Relaxed crystal structures

TiMoPt2 (P4/nmm), relaxed in r2SCAN:
{"group": "P4/nmm", "origin": 2, "cell": {"a": 3.807, "c": 8.551}, "sites": [["Ti", "2c", 0.25, 0.25, 0.2811], ["Mo", "2a", 0.75, 0.25, 0], ["Pt", "2b", 0.75, 0.25, 0.5], ["Pt", "2c", 0.25, 0.25, 0.762]]}

TiMoPt2 (Pmma), relaxed in r2SCAN:
{"group": "Pmma", "cell": {"a": 4.532, "b": 5.459, "c": 4.921}, "sites": [["Ti", "2e", 0.25, 0, 0.1934], ["Mo", "2f", 0.25, 0.5, 0.1634], ["Pt", "4k", 0.25, 0.252, 0.6739]]}

TiMoPt2 (Pmmm), relaxed in r2SCAN:
{"group": "Pmmm", "cell": {"a": 2.753, "b": 5.465, "c": 4.025}, "sites": [["Ti", "1a", 0, 0, 0], ["Mo", "1e", 0, 0.5, 0], ["Pt", "2p", 0.5, 0.252, 0.5]]}

TiMoPt2 (Pmmn), relaxed in r2SCAN:
{"group": "Pmmn", "origin": 2, "cell": {"a": 4.562, "b": 5.462, "c": 4.905}, "sites": [["Ti", "2a", 0.25, 0.25, 0.1753], ["Mo", "2b", 0.25, 0.75, 0.1776], ["Pt", "4e", 0.25, 0.4989, 0.6748]]}

TiMoPt2 (Pmma), relaxed in r2SCAN:
{"group": "Pmma", "cell": {"a": 4.532, "b": 2.74, "c": 9.811}, "sites": [["Ti", "2e", 0.25, 0, 0.0928], ["Mo", "2e", 0.25, 0, 0.5847], ["Pt", "2f", 0.25, 0.5, 0.3354], ["Pt", "2f", 0.25, 0.5, 0.8382]]}

TiMoPt2 (Cmcm), relaxed in r2SCAN:
{"group": "Cmcm", "cell": {"a": 5.457, "b": 9.85, "c": 4.529}, "sites": [["Ti", "4c", 0, 0.0965, 0.25], ["Mo", "4c", 0, 0.5815, 0.25], ["Pt", "8g", 0.2497, 0.3371, 0.25]]}

TiMoPt2 (P21/m), relaxed in r2SCAN:
{"group": "P2_1/m", "cell": {"a": 5.606, "b": 4.498, "c": 4.869, "beta": 90.68}, "sites": [["Ti", "2e", 0.1347, 0.25, 0.1194], ["Mo", "2e", 0.3885, 0.25, 0.5806], ["Pt", "2e", 0.633, 0.25, 0.0815], ["Pt", "2e", 0.8805, 0.25, 0.5839]]}

TiMoPt2 (P21/m), relaxed in r2SCAN:
{"group": "P2_1/m", "cell": {"a": 5.5, "b": 4.504, "c": 49.46, "beta": 91.27}, "sites": [["Ti", "2e", 0.043, 0.25, 0.0175], ["Ti", "2e", 0.5367, 0.25, 0.0188], ["Pt", "2e", 0.2804, 0.75, 0.0315], ["Pt", "2e", 0.7787, 0.75, 0.0318], ["Pt", "2e", 0.2858, 0.25, 0.0661], ["Pt", "2e", 0.7861, 0.25, 0.0662], ["Ti", "2e", 0.0391, 0.75, 0.082], ["Pt", "2e", 0.5389, 0.75, 0.0824], ["Pt", "2e", 0.0466, 0.25, 0.1154], ["Ti", "2e", 0.5451, 0.25, 0.1156], ["Pt", "2e", 0.2985, 0.75, 0.1317], ["Pt", "2e", 0.8, 0.75, 0.1316], ["Pt", "2e", 0.3048, 0.25, 0.1662], ["Pt", "2e", 0.8095, 0.25, 0.1662], ["Ti", "2e", 0.0659, 0.75, 0.1808], ["Ti", "2e", 0.5753, 0.75, 0.1782], ["Ti", "2e", 0.0038, 0.25, 0.2172], ["Ti", "2e", 0.5134, 0.25, 0.2148], ["Pt", "2e", 0.2744, 0.75, 0.2294], ["Pt", "2e", 0.769, 0.75, 0.2292], ["Pt", "2e", 0.2809, 0.25, 0.2637], ["Pt", "2e", 0.7801, 0.25, 0.2638], ["Ti", "2e", 0.0338, 0.75, 0.2799], ["Pt", "2e", 0.5331, 0.75, 0.2806], ["Pt", "2e", 0.0402, 0.25, 0.3126], ["Ti", "2e", 0.5425, 0.25, 0.3128], ["Pt", "2e", 0.2883, 0.75, 0.3298], ["Pt", "2e", 0.7912, 0.75, 0.3301], ["Pt", "2e", 0.3131, 0.25, 0.3615], ["Pt", "2e", 0.8114, 0.25, 0.3621], ["Mo", "2e", 0.5239, 0.75, 0.3822], ["Mo", "2e", 0.0394, 0.75, 0.3808], ["Mo", "2e", 0.6444, 0.25, 0.4109], ["Mo", "2e", 0.1396, 0.25, 0.4109], ["Mo", "2e", 0.8198, 0.75, 0.435], ["Mo", "2e", 0.3205, 0.75, 0.435], ["Mo", "2e", 0.9905, 0.25, 0.4615], ["Mo", "2e", 0.4907, 0.25, 0.4615], ["Mo", "2e", 0.1641, 0.75, 0.4869], ["Mo", "2e", 0.6644, 0.75, 0.4871]]}

Ti3Pt5 (Amm2), relaxed in r2SCAN:
{"group": "Amm2", "cell": {"a": 4.573, "b": 5.569, "c": 9.605}, "sites": [["Ti", "2a", 0, 0, 0.09], ["Pt", "2a", 0, 0, 0.5686], ["Ti", "2b", 0.5, 0, 0.887], ["Ti", "2b", 0.5, 0, 0.4032], ["Pt", "4d", 0, 0.2557, 0.3239], ["Pt", "4e", 0.5, 0.2425, 0.1427]]}

TiMoPt2 (Pmma), relaxed in r2SCAN:
{"group": "Pmma", "cell": {"a": 4.517, "b": 10.974, "c": 4.924}, "sites": [["Ti", "4k", 0.25, 0.129, 0.1956], ["Mo", "4k", 0.25, 0.3768, 0.1629], ["Pt", "2e", 0.25, 0, 0.6871], ["Pt", "4k", 0.25, 0.2509, 0.6744], ["Pt", "2f", 0.25, 0.5, 0.6616]]}

TiMoPt2 (Pmma), relaxed in r2SCAN:
{"group": "Pmma", "cell": {"a": 9.095, "b": 5.458, "c": 4.894}, "sites": [["Ti", "2a", 0, 0, 0], ["Ti", "2e", 0.25, 0, 0.3506], ["Mo", "2b", 0, 0.5, 0], ["Mo", "2f", 0.25, 0.5, 0.3255], ["Pt", "4h", 0, 0.2518, 0.5], ["Pt", "4k", 0.25, 0.2517, 0.8372]]}

TiMoPt2 (Pmma), relaxed in r2SCAN:
{"group": "Pmma", "cell": {"a": 4.534, "b": 5.418, "c": 10.059}, "sites": [["Mo", "4k", 0.25, 0.2332, 0.0686], ["Ti", "2e", 0.25, 0, 0.8026], ["Pt", "2f", 0.25, 0.5, 0.8272], ["Pt", "2e", 0.25, 0, 0.327], ["Ti", "2f", 0.25, 0.5, 0.3361], ["Pt", "4k", 0.25, 0.2501, 0.5782]]}

TiPt2 (P21/m), relaxed in r2SCAN:
{"group": "P2_1/m", "cell": {"a": 5.536, "b": 4.511, "c": 14.61, "beta": 91.07}, "sites": [["Ti", "2e", 0.2137, 0.25, 0.0667], ["Ti", "2e", 0.7237, 0.25, 0.0577], ["Pt", "2e", 0.9775, 0.75, 0.1057], ["Pt", "2e", 0.4836, 0.75, 0.1062], ["Pt", "2e", 0.9877, 0.25, 0.2231], ["Pt", "2e", 0.4878, 0.25, 0.2229], ["Ti", "2e", 0.2421, 0.75, 0.2777], ["Pt", "2e", 0.7407, 0.75, 0.2779], ["Pt", "2e", 0.2449, 0.25, 0.3895], ["Ti", "2e", 0.7445, 0.25, 0.3903], ["Pt", "2e", 1.002, 0.75, 0.4436], ["Pt", "2e", 0.4947, 0.75, 0.4432]]}

TiMoPt2 (Cmcm), relaxed in PBEsol:
{"group": "Cmcm", "cell": {"a": 5.434, "b": 9.771, "c": 4.5}, "sites": [["Ti", "4c", 0, 0.0946, 0.25], ["Mo", "4c", 0, 0.5819, 0.25], ["Pt", "8g", 0.2495, 0.3369, 0.25]]}

TiMoPt2 (P21/m), relaxed in r2SCAN:
{"group": "P2_1/m", "cell": {"a": 9.621, "b": 4.492, "c": 9.749, "beta": 118.6}, "sites": [["Ti", "2e", 0.0172, 0.25, 0.3571], ["Ti", "2e", 0.0282, 0.25, 0.8691], ["Ti", "2e", 0.664, 0.25, 0.6583], ["Mo", "2e", 0.3542, 0.25, 0.0072], ["Mo", "2e", 0.4962, 0.25, 0.836], ["Mo", "2e", 0.6582, 0.25, 0.1557], ["Pt", "2e", 0.155, 0.25, 0.6744], ["Pt", "2e", 0.1632, 0.25, 0.1817], ["Pt", "2e", 0.3354, 0.25, 0.5094], ["Pt", "2e", 0.4969, 0.25, 0.3378], ["Pt", "2e", 0.827, 0.25, 0.4932], ["Pt", "2e", 0.831, 0.25, 0.99]]}
